Relaxed structures from a DFT study of these cases:
- an O vacancy near the interface of amorphous SiO2 on amorphous InGaZnO4 (model 2)
- an O vacancy with added H near the interface of amorphous SiO2 on amorphous InGaZnO4 (model 2)

They can include metastable forms and reference structures, such as a clean host or a free molecule. Learned potentials proposed many of the starting structures, and made any amorphous part.

A periodic cell (Ga20In20O150Si35Zn20), relaxed in r2SCAN:
245
Lattice="11 0 0 0 11 0 0 0 26.7144" pbc="T T T"
O 4.745 3.081 0.014
In 10.958 9.122 0.043
In 8.348 5.765 0.066
O 1.377 6.929 0.102
Zn 8.963 1.144 0.209
O 6.972 1.414 0.302
Zn 10.741 3.417 0.557
O 7.217 3.952 0.575
O 6.644 6.915 0.652
O 6.876 9.486 0.769
Ga 2.571 10.541 1.038
O 9.713 10.566 1.003
Zn 2.901 7.739 1.17
O 9.802 7.826 1.246
Zn 6.004 0.121 1.346
O 9.555 2.385 1.732
Zn 2.385 2.565 1.661
Zn 0.024 6.342 1.656
O 3.983 6.293 1.696
O 1.491 9.122 1.716
O 4.183 10.953 1.836
O 1.04 4.138 1.896
O 1.579 0.869 2.026
O 9.164 5.399 2.066
In 8.482 9.235 2.24
Zn 10.537 0.747 2.428
In 8 3.485 2.582
In 5.79 6.695 2.57
O 3.552 3.353 2.898
In 2.88 5.307 3.155
O 1.161 6.704 3.241
O 6.42 10.36 3.293
O 6.717 2.104 3.449
O 7.533 7.679 3.454
Ga 1.589 8.536 3.549
O 3.494 8.583 3.463
O 6.88 5.13 3.59
Ga 4.599 10.088 3.564
O 8.996 10.814 3.589
Zn 4.835 2.318 3.818
In 0.284 3.597 3.776
Ga 8.662 6.052 3.82
Zn 1.95 0.709 4.028
O 0.257 1.623 4.213
O 9.347 4.061 4.311
O 3.842 0.601 4.385
Ga 7.397 0.62 4.363
O 4.49 6.21 4.474
O 0.919 9.985 4.527
O 1.851 4.592 5.019
Zn 10.164 0.148 5.143
Ga 5.899 5.116 5.23
Zn 6.899 8.432 5.235
O 9.59 6.64 5.292
Ga 3.814 7.765 5.398
O 5.039 9.181 5.434
O 1.899 7.886 5.518
O 4.842 3.526 5.551
In 0.559 6.286 5.715
O 8.642 1.292 5.778
O 6.219 0.735 6.02
O 8.261 9.432 6.126
Ga 3.053 3.623 6.155
O 7.273 4.135 6.241
O 6.633 6.62 6.231
In 9.222 3.198 6.256
In 4.227 0.196 6.441
O 2.667 1.845 6.395
Ga 1.14 9.524 6.425
Zn 6.276 2.54 6.746
O 0.131 0.084 6.843
O 0.184 3.168 6.957
Zn 7.795 0.156 7.217
O 3.874 7.175 7.192
O 2.728 9.962 7.249
Ga 1.065 1.573 7.314
Ga 7.667 5.507 7.495
O 10.936 8.471 7.522
Ga 9.074 8.598 7.505
O 3.373 4.455 7.772
O 0.967 6.047 7.819
Zn 5.66 7.225 7.888
O 9.043 4.337 8.2
Ga 2.734 6.244 8.246
O 7.363 2.071 8.396
Zn 0.053 4.466 8.428
O 8.428 7.037 8.364
O 4.636 0.486 8.539
O 6.21 5.439 8.717
O 8.43 9.97 8.726
O 5.59 8.74 8.981
O 1.599 1.65 9.061
Ga 4.761 4.418 9.072
In 3.692 9.603 9.068
Ga 0.548 8.218 9.302
O 9.871 1.818 9.637
O 2.421 7.846 9.573
Ga 8.513 3.078 9.706
Zn 3.348 1.559 9.787
In 6.121 1.27 9.872
O 4.828 2.872 9.936
Zn 9.787 10.862 9.879
O 3.517 5.619 9.984
O 0.473 9.922 9.989
Ga 8.927 6.322 10.05
O 0.582 4.17 10.3
In 7.15 9.063 10.279
Ga 0.501 2.251 10.407
O 10.417 7.329 10.406
O 8.811 4.652 10.81
O 3.312 10.76 10.874
Ga 2.228 4.64 10.986
O 7.549 2.257 11.227
O 2.537 2.846 11.249
Ga 3.369 7.26 11.264
O 7.817 7.286 11.261
O 6.168 10.679 11.293
O 8.826 9.952 11.475
O 5.073 7.893 11.746
In 1.406 10.331 11.784
O 0.425 1.215 11.913
O 2.549 5.843 12.35
O 2.581 8.572 12.388
In 7.769 0.511 12.525
Zn 9.812 4.827 12.517
In 9.537 8.184 12.48
In 4.452 9.854 12.463
O 3.116 2.579 12.572
Zn 6.763 3.462 12.748
O 5.426 4.836 12.73
In 6.472 6.627 12.821
O 10.597 6.477 13.032
Zn 1.299 7.199 13.436
O 0.218 9.23 13.396
O 6.379 1.764 13.588
In 1.31 2.147 13.606
O 10.505 3.213 13.791
O 8.278 4.372 13.82
O 1.931 0.11 13.903
In 3.755 5.225 14.05
O 8.05 7.515 13.976
O 5.208 10.524 14.2
O 8.39 10.659 14.236
O 5.243 6.735 14.571
Si 0.888 10.102 14.63
Si 5.51 1.006 14.736
O 2.323 3.685 14.803
Si 9.335 3.659 14.856
O 2.409 6.746 15.022
O 4.119 1.799 15.053
O 10.772 0.015 15.351
Si 9.258 10.436 15.544
Si 8.171 7.774 15.587
O 8.576 2.476 15.66
O 1.54 9.127 15.722
Si 3.31 2.929 15.836
O 9.361 8.837 15.836
O 10.06 4.602 15.989
Si 5.336 7.581 15.954
O 4.085 8.589 16.029
O 6.32 1.123 16.145
Si 2.587 7.961 16.093
O 6.733 8.357 16.08
O 4.338 4.185 16.162
O 8.452 6.497 16.533
Si 7.792 1.492 16.693
O 8.655 0.145 16.857
O 2.485 2.293 17.044
Si 9.517 5.497 17.229
O 5.166 6.495 17.157
Si 4.96 4.944 17.477
O 2.377 7.528 17.631
O 6.347 4.256 17.813
O 10.606 6.316 18.117
O 0.521 0.913 18.227
O 7.722 2.125 18.172
O 8.839 4.533 18.331
Si 1.824 1.891 18.45
Si 7.556 3.638 18.678
O 3.913 4.704 18.671
O 1.328 3.235 19.186
Si 2.578 7.908 19.187
O 9.937 9.795 19.231
O 2.946 1.093 19.32
O 3.028 9.439 19.432
Si 10.813 0.153 19.482
Si 10.884 6.59 19.706
O 3.696 6.996 19.902
O 1.173 7.544 19.883
Si 3.861 5.416 20.135
Si 2.644 10.784 20.247
O 9.86 1.184 20.309
O 7.275 3.662 20.251
O 9.711 7.458 20.424
O 0.106 5.168 20.475
O 1.051 10.772 20.476
Si 1.237 4.009 20.602
Si 9.348 9.027 20.572
O 2.643 4.739 20.938
O 5.242 5.221 20.895
O 7.756 9.088 20.909
Si 6.467 4.355 21.46
O 1.007 2.877 21.738
O 3.367 10.925 21.672
Si 9.401 0.622 21.77
O 9.898 10.029 21.789
O 7.785 0.544 21.908
O 7.399 5.38 22.247
O 5.662 9.864 22.187
Si 7.255 10.008 22.171
O 5.866 3.154 22.349
O 10.048 1.565 22.904
Si 4.407 10.615 22.861
Si 0.49 2.276 23.14
O 8.851 7.349 23.314
O 9.677 4.95 23.404
O 4.971 0.965 23.55
Si 8.304 5.825 23.499
O 7.851 9.673 23.647
Si 5.353 2.519 23.714
O 1.385 1.188 23.969
O 3.731 9.691 24.002
O 3.974 3.245 24.219
O 0.547 3.477 24.215
Si 8.882 8.613 24.327
O 0.951 6.004 24.397
Si 10.806 4.865 24.525
O 10.309 9.142 24.802
O 6.49 2.751 24.852
O 7.577 5.571 24.887
O 3.221 7.242 24.901
Si 3.99 8.645 25.206
O 5.587 8.384 25.32
Si 2.091 6.26 25.515
Si 1.169 1.215 25.593
Si 3.477 3.406 25.738
O 8.159 8.096 25.709
O 2.786 4.839 25.954
O 10.741 1.781 26.103
O 10.228 4.872 26.066
O 2.364 2.265 26.228
O 1.476 10.756 26.209
Si 6.729 8.264 26.445
Si 6.364 2.841 26.472
O 3.525 9.15 26.663
